Relaxed crystal structures

Ti3WIr4 (I4/mmm), relaxed in r2SCAN:
{"group": "I4/mmm", "cell": {"a": 5.719, "c": 7.28}, "sites": [["W", "2a", 0, 0, 0], ["Ti", "2b", 0, 0, 0.5], ["Ti", "4c", 0, 0.5, 0], ["Ir", "8f", 0.25, 0.25, 0.25]]}

Ti2WTl (Fm-3m), relaxed in r2SCAN:
{"group": "Fm-3m", "cell": {"a": 6.521}, "sites": [["W", "4a", 0, 0, 0], ["Tl", "4b", 0.5, 0.5, 0.5], ["Ti", "8c", 0.25, 0.25, 0.25]]}

Ti2WOs (Fm-3m), relaxed in r2SCAN:
{"group": "Fm-3m", "cell": {"a": 6.231}, "sites": [["W", "4a", 0, 0, 0], ["Os", "4b", 0.5, 0.5, 0.5], ["Ti", "8c", 0.25, 0.25, 0.25]]}

Ti2W3Al (R-3m), relaxed in r2SCAN:
{"group": "R-3m", "cell": {"a": 5.167, "c": 13.063}, "sites": [["Al", "3a", 0, 0, 0], ["W", "9d", 0.5, 0, 0.5], ["Ti", "6c", 0, 0, 0.3771]]}

Ti2WAl (P4/mmm), relaxed in r2SCAN:
{"group": "P4/mmm", "cell": {"a": 3.25, "c": 6.099}, "sites": [["W", "1a", 0, 0, 0], ["Al", "1b", 0, 0, 0.5], ["Ti", "2h", 0.5, 0.5, 0.2369]]}

HfTi3W2Al2 (Pn-3m), relaxed in r2SCAN:
{"group": "Pn-3m", "origin": 2, "cell": {"a": 6.43}, "sites": [["Hf", "2a", 0.25, 0.25, 0.25], ["W", "4b", 0, 0, 0], ["Al", "4c", 0.5, 0.5, 0.5], ["Ti", "6d", 0.25, 0.75, 0.75]]}

HfTi3W2Al2 (Pn-3m), relaxed in PBEsol:
{"group": "Pn-3m", "origin": 2, "cell": {"a": 6.387}, "sites": [["Hf", "2a", 0.25, 0.25, 0.25], ["W", "4b", 0, 0, 0], ["Al", "4c", 0.5, 0.5, 0.5], ["Ti", "6d", 0.25, 0.75, 0.75]]}
